Relaxed surfaces of Ba5Ta4O14 (Cmmm)

Miller indices refer to the conventional cell with roughly a = 21.4 Å, b = 5.7 Å, c = 5.7 Å. A slab's termination, or an adsorbate's site, needn't be the most stable one. Unless it was free, the lattice is the bulk crystal's, which may come from another functional.

A (100) slab (5 Ba, 14 O and 4 Ta atoms), relaxed in RPBE:
23
Lattice="5.8117 0 0 0 5.8131 0 0 0 23.9704" pbc="T T F"
Ba 0 0 7.887
O 2.906 0 7.961
O 0 2.907 7.961
Ba 2.906 2.907 7.998
O 1.428 1.428 9.894
O 4.384 1.428 9.894
O 1.428 4.385 9.894
O 4.384 4.385 9.894
Ta 2.906 0 9.952
Ta 0 2.907 9.952
Ba 0 0 11.985
O 2.906 0 11.985
O 0 2.907 11.985
Ta 2.906 0 14.018
Ta 0 2.907 14.018
O 1.428 1.428 14.076
O 4.384 1.428 14.076
O 1.428 4.385 14.076
O 4.384 4.385 14.076
O 2.906 0 16.009
O 0 2.907 16.009
Ba 2.906 2.907 15.972
Ba 0 0 16.083

A (100) slab with H added as an adsorbate (10 Ba, 1 H, 28 O and 8 Ta atoms), relaxed in RPBE with the first 26 atoms held:
47
Lattice="5.8117 5.8131 0 -5.8117 5.8131 0 0 0 23.9704" pbc="T T F"
Ba 0 0 6.637
Ba 0 5.813 6.637
Ba -2.906 2.907 6.748
O 0 2.907 6.711
Ba 2.906 2.907 6.748
O -2.906 5.813 6.711
O 2.906 5.813 6.711
O 0 8.72 6.711
O -1.428 1.428 8.644
O 1.428 1.428 8.644
O -4.384 4.385 8.644
O -1.428 4.385 8.644
O 1.428 4.385 8.644
O 4.384 4.385 8.644
O -1.428 7.241 8.644
O 1.428 7.241 8.644
Ta 0 2.907 8.702
Ta -2.906 5.813 8.702
Ta 2.906 5.813 8.702
Ta 0 8.72 8.702
Ba 0 0 10.735
O 0 2.907 10.735
O -2.906 5.813 10.735
Ba 0 5.813 10.735
O 2.906 5.813 10.735
O 0 8.72 10.735
O -4.384 4.385 12.73
O -1.416 1.416 12.841
Ta 0.031 2.921 12.802
O -1.417 4.385 12.823
O 1.437 4.376 12.797
Ta -2.908 5.806 12.767
Ta 2.891 5.782 12.802
O -4.376 7.241 12.83
O 1.427 7.23 12.823
Ta 0.007 8.721 12.767
O -1.427 10.19 12.83
O -1.426 7.24 12.894
Ba -2.901 2.901 14.671
O -2.996 5.701 14.717
O 0.112 8.81 14.716
O 0.012 2.904 14.77
Ba -5.795 5.796 14.798
O 2.909 5.802 14.77
Ba -2.825 8.638 14.929
Ba -0.113 5.926 15.021
H -1.498 7.311 16.815

A (100) slab with H added as an adsorbate (10 Ba, 1 H, 28 O and 8 Ta atoms), relaxed in RPBE with the first 26 atoms held:
47
Lattice="5.8117 5.8131 0 -5.8117 5.8131 0 0 0 23.9704" pbc="T T F"
Ba 0 0 6.637
Ba 0 5.813 6.637
Ba -2.906 2.907 6.748
O 0 2.907 6.711
Ba 2.906 2.907 6.748
O -2.906 5.813 6.711
O 2.906 5.813 6.711
O 0 8.72 6.711
O -1.428 1.428 8.644
O 1.428 1.428 8.644
O -4.384 4.385 8.644
O -1.428 4.385 8.644
O 1.428 4.385 8.644
O 4.384 4.385 8.644
O -1.428 7.241 8.644
O 1.428 7.241 8.644
Ta 0 2.907 8.702
Ta -2.906 5.813 8.702
Ta 2.906 5.813 8.702
Ta 0 8.72 8.702
Ba 0 0 10.735
O 0 2.907 10.735
O -2.906 5.813 10.735
Ba 0 5.813 10.735
O 2.906 5.813 10.735
O 0 8.72 10.735
O -1.423 1.427 12.827
Ta 0.01 2.924 12.785
O -1.415 4.391 12.784
O 1.419 4.397 12.825
O 4.393 4.397 12.825
Ta -2.906 5.827 12.77
Ta 2.906 5.803 12.799
O 1.423 7.24 12.827
Ta -0.01 8.737 12.785
O 1.415 10.205 12.784
O 1.429 1.429 12.857
O -1.429 7.242 12.857
Ba -2.906 2.906 14.691
O -2.906 5.684 14.714
O -0.049 2.928 14.75
O 2.906 5.831 14.765
O 0.049 8.742 14.75
Ba -5.744 5.851 14.879
Ba -0.068 5.851 14.879
Ba -2.906 8.718 14.955
H -2.906 7.764 17.231
